Relaxed structures from a DFT study of MoBr2 adsorbed on Mo(111)

They can include metastable forms and reference structures, such as a clean host or a free molecule. Learned potentials proposed many of the starting structures, and made any amorphous part.

A slab (Br2Mo85), relaxed in rev-vdW-DF2 with the first 42 atoms held:
87
Lattice="11.7814 0 0 -5.8907 10.203 0 0 0 25" pbc="T T F"
Mo 9.257 0.486 6
Mo 1.683 1.943 6
Mo 5.891 3.401 6
Mo -1.683 4.859 6
Mo 2.525 6.316 6
Mo 6.732 7.774 6
Mo -0.841 9.231 6
Mo 6.732 0.972 6.909
Mo -0.841 2.429 6.909
Mo 3.366 3.887 6.909
Mo 7.574 5.344 6.909
Mo 0 6.802 6.909
Mo 4.208 8.26 6.909
Mo -3.366 9.717 6.909
Mo 0 0 7.818
Mo 4.208 1.458 7.818
Mo 8.415 2.915 7.818
Mo 0.842 4.373 7.818
Mo 5.049 5.83 7.818
Mo -2.525 7.288 7.818
Mo 1.683 8.745 7.818
Mo 9.257 0.486 8.727
Mo 1.683 1.943 8.727
Mo 5.891 3.401 8.727
Mo -1.683 4.859 8.727
Mo 2.525 6.316 8.727
Mo 6.732 7.774 8.727
Mo -0.841 9.231 8.727
Mo 6.732 0.972 9.636
Mo -0.841 2.429 9.636
Mo 3.366 3.887 9.636
Mo 7.574 5.344 9.636
Mo 0 6.802 9.636
Mo 4.208 8.26 9.636
Mo -3.366 9.717 9.636
Mo 0 0 10.545
Mo 4.208 1.458 10.545
Mo 8.415 2.915 10.545
Mo 0.842 4.373 10.545
Mo 5.049 5.83 10.545
Mo -2.525 7.288 10.545
Mo 1.683 8.745 10.545
Mo 9.25 0.485 11.444
Mo 1.687 1.939 11.466
Mo 5.893 3.406 11.474
Mo -1.681 4.853 11.466
Mo 2.523 6.316 11.472
Mo 6.729 7.774 11.47
Mo -0.842 9.233 11.47
Mo 6.723 0.976 12.376
Mo -0.834 2.426 12.384
Mo 3.368 3.886 12.396
Mo 7.572 5.345 12.395
Mo -0.004 6.796 12.388
Mo 4.201 8.249 12.381
Mo -3.363 9.714 12.39
Mo 4.221 1.465 13.302
Mo 8.414 2.91 13.31
Mo 0.839 4.353 13.294
Mo 5.027 5.845 13.306
Mo -2.525 7.279 13.292
Mo 1.677 8.748 13.303
Mo 5.883 10.196 13.308
Mo 9.257 0.482 14.169
Mo 6.731 7.769 14.248
Mo -0.851 9.229 14.242
Mo 1.692 1.922 14.267
Mo 5.899 3.419 14.279
Mo -1.688 4.853 14.275
Mo 2.505 6.334 14.277
Mo 3.366 3.885 15.025
Mo 7.557 5.371 15.025
Mo -0.01 6.787 15.022
Mo -3.341 9.706 15.017
Mo 6.71 0.993 15.076
Mo -0.818 2.42 15.061
Mo 4.187 8.247 15.094
Mo -2.533 7.281 15.746
Mo 0.053 0.059 15.85
Mo 4.169 1.478 15.782
Mo 8.44 2.965 15.818
Mo 0.848 4.351 15.761
Mo 5.035 5.802 15.778
Mo 1.595 8.677 15.837
Mo 9.244 0.508 16.577
Br 6.73 0.276 17.733
Br 4.816 8.678 17.749

A slab (Br2Mo85), relaxed in rev-vdW-DF2 with the first 42 atoms held:
87
Lattice="11.7814 0 0 -5.8907 10.203 0 0 0 25" pbc="T T F"
Mo 9.257 0.486 6
Mo 1.683 1.943 6
Mo 5.891 3.401 6
Mo -1.683 4.859 6
Mo 2.525 6.316 6
Mo 6.732 7.774 6
Mo -0.841 9.231 6
Mo 6.732 0.972 6.909
Mo -0.841 2.429 6.909
Mo 3.366 3.887 6.909
Mo 7.574 5.344 6.909
Mo 0 6.802 6.909
Mo 4.208 8.26 6.909
Mo -3.366 9.717 6.909
Mo 0 0 7.818
Mo 4.208 1.458 7.818
Mo 8.415 2.915 7.818
Mo 0.842 4.373 7.818
Mo 5.049 5.83 7.818
Mo -2.525 7.288 7.818
Mo 1.683 8.745 7.818
Mo 9.257 0.486 8.727
Mo 1.683 1.943 8.727
Mo 5.891 3.401 8.727
Mo -1.683 4.859 8.727
Mo 2.525 6.316 8.727
Mo 6.732 7.774 8.727
Mo -0.841 9.231 8.727
Mo 6.732 0.972 9.636
Mo -0.841 2.429 9.636
Mo 3.366 3.887 9.636
Mo 7.574 5.344 9.636
Mo 0 6.802 9.636
Mo 4.208 8.26 9.636
Mo -3.366 9.717 9.636
Mo 0 0 10.545
Mo 4.208 1.458 10.545
Mo 8.415 2.915 10.545
Mo 0.842 4.373 10.545
Mo 5.049 5.83 10.545
Mo -2.525 7.288 10.545
Mo 1.683 8.745 10.545
Mo 2.519 6.311 11.444
Mo 9.263 0.49 11.467
Mo 1.681 1.949 11.469
Mo 5.892 3.397 11.47
Mo -1.68 4.859 11.472
Mo 6.732 7.774 11.462
Mo -0.845 9.233 11.463
Mo 6.732 0.967 12.395
Mo -0.845 2.426 12.409
Mo 3.374 3.878 12.398
Mo 7.576 5.336 12.395
Mo -0.007 6.804 12.395
Mo 4.209 8.259 12.392
Mo -3.37 9.713 12.399
Mo 4.194 1.453 13.292
Mo 8.409 2.913 13.293
Mo 0.851 4.386 13.313
Mo 5.046 5.828 13.259
Mo -2.526 7.289 13.292
Mo 1.681 8.743 13.257
Mo 5.882 10.189 13.293
Mo 2.538 6.329 14.191
Mo 9.238 0.472 14.277
Mo 1.652 1.933 14.277
Mo 5.89 3.404 14.273
Mo -1.701 4.845 14.278
Mo 6.719 7.739 14.265
Mo -0.825 9.24 14.264
Mo 6.722 0.97 15.023
Mo -0.862 2.411 15.026
Mo 3.377 3.862 15.047
Mo 7.568 5.337 15.027
Mo -0.026 6.818 15.043
Mo -3.377 9.704 15.013
Mo 4.205 8.25 15.053
Mo 8.402 2.905 15.743
Mo 4.178 1.443 15.752
Mo 0.877 4.426 15.808
Mo -2.536 7.292 15.751
Mo 5.885 10.18 15.752
Mo 5.05 5.809 15.879
Mo 1.655 8.74 15.879
Mo 2.525 6.316 16.688
Br 4.434 5.612 18.384
Br 1.558 8.109 18.385

A slab (Br2Mo85), relaxed in rev-vdW-DF2 with the first 42 atoms held:
87
Lattice="11.7814 0 0 -5.8907 10.203 0 0 0 25" pbc="T T F"
Mo 9.257 0.486 6
Mo 1.683 1.943 6
Mo 5.891 3.401 6
Mo -1.683 4.859 6
Mo 2.525 6.316 6
Mo 6.732 7.774 6
Mo -0.841 9.231 6
Mo 6.732 0.972 6.909
Mo -0.841 2.429 6.909
Mo 3.366 3.887 6.909
Mo 7.574 5.344 6.909
Mo 0 6.802 6.909
Mo 4.208 8.26 6.909
Mo -3.366 9.717 6.909
Mo 0 0 7.818
Mo 4.208 1.458 7.818
Mo 8.415 2.915 7.818
Mo 0.842 4.373 7.818
Mo 5.049 5.83 7.818
Mo -2.525 7.288 7.818
Mo 1.683 8.745 7.818
Mo 9.257 0.486 8.727
Mo 1.683 1.943 8.727
Mo 5.891 3.401 8.727
Mo -1.683 4.859 8.727
Mo 2.525 6.316 8.727
Mo 6.732 7.774 8.727
Mo -0.841 9.231 8.727
Mo 6.732 0.972 9.636
Mo -0.841 2.429 9.636
Mo 3.366 3.887 9.636
Mo 7.574 5.344 9.636
Mo 0 6.802 9.636
Mo 4.208 8.26 9.636
Mo -3.366 9.717 9.636
Mo 0 0 10.545
Mo 4.208 1.458 10.545
Mo 8.415 2.915 10.545
Mo 0.842 4.373 10.545
Mo 5.049 5.83 10.545
Mo -2.525 7.288 10.545
Mo 1.683 8.745 10.545
Mo 5.877 3.406 11.443
Mo 9.257 0.482 11.468
Mo 1.681 1.945 11.472
Mo -1.678 4.861 11.461
Mo 2.527 6.317 11.474
Mo 6.732 7.769 11.471
Mo -0.844 9.235 11.467
Mo 6.739 0.962 12.394
Mo -0.839 2.425 12.39
Mo 3.356 3.89 12.376
Mo 7.583 5.342 12.39
Mo 0.002 6.797 12.397
Mo 4.207 8.258 12.402
Mo -3.37 9.713 12.396
Mo 4.207 1.47 13.301
Mo 8.421 2.911 13.261
Mo 0.844 4.377 13.304
Mo 5.048 5.81 13.306
Mo -2.529 7.278 13.29
Mo 1.662 8.752 13.296
Mo 5.882 10.2 13.293
Mo 1.67 1.935 14.246
Mo 5.914 3.384 14.177
Mo 9.25 0.497 14.281
Mo -1.678 4.832 14.259
Mo 2.533 6.325 14.284
Mo 6.721 7.773 14.282
Mo -0.868 9.245 14.273
Mo -0.838 2.425 15.029
Mo 7.602 5.329 15.043
Mo -0.011 6.792 15.02
Mo 4.189 8.276 15.026
Mo -3.385 9.709 15.021
Mo 6.731 0.968 15.062
Mo 3.313 3.892 15.076
Mo 5.874 10.196 15.743
Mo 4.209 1.425 15.833
Mo 0.788 4.393 15.789
Mo 5.093 5.84 15.793
Mo -2.524 7.278 15.751
Mo 1.65 8.747 15.752
Mo 8.445 2.934 15.892
Mo 5.873 3.399 16.634
Br 3.353 3.188 17.738
Br 7.764 3.105 18.412

A slab (Br2Mo85), relaxed in rev-vdW-DF2 with the first 42 atoms held:
87
Lattice="11.7814 0 0 -5.8907 10.203 0 0 0 25" pbc="T T F"
Mo 9.257 0.486 6
Mo 1.683 1.943 6
Mo 5.891 3.401 6
Mo -1.683 4.859 6
Mo 2.525 6.316 6
Mo 6.732 7.774 6
Mo -0.841 9.231 6
Mo 6.732 0.972 6.909
Mo -0.841 2.429 6.909
Mo 3.366 3.887 6.909
Mo 7.574 5.344 6.909
Mo 0 6.802 6.909
Mo 4.208 8.26 6.909
Mo -3.366 9.717 6.909
Mo 0 0 7.818
Mo 4.208 1.458 7.818
Mo 8.415 2.915 7.818
Mo 0.842 4.373 7.818
Mo 5.049 5.83 7.818
Mo -2.525 7.288 7.818
Mo 1.683 8.745 7.818
Mo 9.257 0.486 8.727
Mo 1.683 1.943 8.727
Mo 5.891 3.401 8.727
Mo -1.683 4.859 8.727
Mo 2.525 6.316 8.727
Mo 6.732 7.774 8.727
Mo -0.841 9.231 8.727
Mo 6.732 0.972 9.636
Mo -0.841 2.429 9.636
Mo 3.366 3.887 9.636
Mo 7.574 5.344 9.636
Mo 0 6.802 9.636
Mo 4.208 8.26 9.636
Mo -3.366 9.717 9.636
Mo 0 0 10.545
Mo 4.208 1.458 10.545
Mo 8.415 2.915 10.545
Mo 0.842 4.373 10.545
Mo 5.049 5.83 10.545
Mo -2.525 7.288 10.545
Mo 1.683 8.745 10.545
Mo 5.884 3.397 11.446
Mo 9.258 0.487 11.47
Mo 1.684 1.947 11.474
Mo -1.682 4.855 11.467
Mo 2.523 6.321 11.471
Mo 6.735 7.77 11.466
Mo -0.843 9.232 11.473
Mo 6.732 0.96 12.377
Mo -0.833 2.426 12.394
Mo 3.354 3.883 12.377
Mo 7.576 5.343 12.388
Mo -0.002 6.802 12.394
Mo 4.21 8.258 12.391
Mo -3.372 9.713 12.394
Mo 4.209 1.461 13.305
Mo 8.411 2.912 13.304
Mo 0.852 4.381 13.302
Mo 5.046 5.826 13.303
Mo -2.53 7.266 13.296
Mo 1.666 8.758 13.302
Mo 5.89 10.199 13.29
Mo 9.262 0.483 14.247
Mo 5.897 3.406 14.169
Mo 2.532 6.338 14.247
Mo 1.68 1.948 14.285
Mo -1.681 4.837 14.273
Mo 6.724 7.769 14.28
Mo -0.862 9.246 14.279
Mo -0.825 2.425 15.024
Mo 0.003 6.807 15.02
Mo 4.19 8.275 15.022
Mo -3.38 9.698 15.026
Mo 6.743 0.956 15.08
Mo 3.34 3.912 15.076
Mo 7.577 5.339 15.07
Mo 5.884 10.196 15.742
Mo 4.141 1.397 15.798
Mo 8.467 2.935 15.849
Mo 0.801 4.402 15.779
Mo 5.055 5.879 15.849
Mo -2.526 7.262 15.761
Mo 1.673 8.714 15.777
Mo 5.885 3.395 16.583
Br 7.315 1.39 17.766
Br 3.683 4.507 17.762

A slab (Br2Mo85), relaxed in rev-vdW-DF2 with the first 42 atoms held:
87
Lattice="11.7814 0 0 -5.8907 10.203 0 0 0 25" pbc="T T F"
Mo 9.257 0.486 6
Mo 1.683 1.943 6
Mo 5.891 3.401 6
Mo -1.683 4.859 6
Mo 2.525 6.316 6
Mo 6.732 7.774 6
Mo -0.841 9.231 6
Mo 6.732 0.972 6.909
Mo -0.841 2.429 6.909
Mo 3.366 3.887 6.909
Mo 7.574 5.344 6.909
Mo 0 6.802 6.909
Mo 4.208 8.26 6.909
Mo -3.366 9.717 6.909
Mo 0 0 7.818
Mo 4.208 1.458 7.818
Mo 8.415 2.915 7.818
Mo 0.842 4.373 7.818
Mo 5.049 5.83 7.818
Mo -2.525 7.288 7.818
Mo 1.683 8.745 7.818
Mo 9.257 0.486 8.727
Mo 1.683 1.943 8.727
Mo 5.891 3.401 8.727
Mo -1.683 4.859 8.727
Mo 2.525 6.316 8.727
Mo 6.732 7.774 8.727
Mo -0.841 9.231 8.727
Mo 6.732 0.972 9.636
Mo -0.841 2.429 9.636
Mo 3.366 3.887 9.636
Mo 7.574 5.344 9.636
Mo 0 6.802 9.636
Mo 4.208 8.26 9.636
Mo -3.366 9.717 9.636
Mo 0 0 10.545
Mo 4.208 1.458 10.545
Mo 8.415 2.915 10.545
Mo 0.842 4.373 10.545
Mo 5.049 5.83 10.545
Mo -2.525 7.288 10.545
Mo 1.683 8.745 10.545
Mo 2.518 6.315 11.444
Mo 9.258 0.481 11.466
Mo 1.682 1.943 11.472
Mo 5.888 3.401 11.47
Mo -1.684 4.86 11.47
Mo 6.736 7.77 11.466
Mo -0.84 9.236 11.474
Mo 6.731 0.972 12.395
Mo -0.845 2.423 12.388
Mo 3.359 3.876 12.381
Mo 7.577 5.342 12.39
Mo -0.009 6.806 12.376
Mo 4.215 8.256 12.384
Mo -3.364 9.716 12.397
Mo 4.186 1.472 13.306
Mo 8.414 2.906 13.292
Mo 0.836 4.376 13.304
Mo 5.042 5.823 13.308
Mo -2.511 7.295 13.302
Mo 1.682 8.74 13.31
Mo 5.888 10.184 13.294
Mo 5.89 3.397 14.248
Mo -1.692 4.857 14.242
Mo 2.525 6.313 14.169
Mo 9.252 0.481 14.275
Mo 1.663 1.961 14.278
Mo 6.741 7.753 14.267
Mo -0.833 9.249 14.279
Mo 6.715 0.998 15.025
Mo -0.851 2.415 15.023
Mo 7.599 5.333 15.017
Mo -3.366 9.716 15.026
Mo 3.346 3.875 15.094
Mo -0.023 6.823 15.076
Mo 4.231 8.25 15.061
Mo 8.406 2.909 15.746
Mo 4.193 1.43 15.778
Mo 0.754 4.305 15.837
Mo 5.102 5.89 15.85
Mo -2.563 7.309 15.782
Mo 1.708 8.795 15.818
Mo 5.897 10.181 15.761
Mo 2.513 6.338 16.577
Br -0.003 6.107 17.733
Br 3.975 4.306 17.75
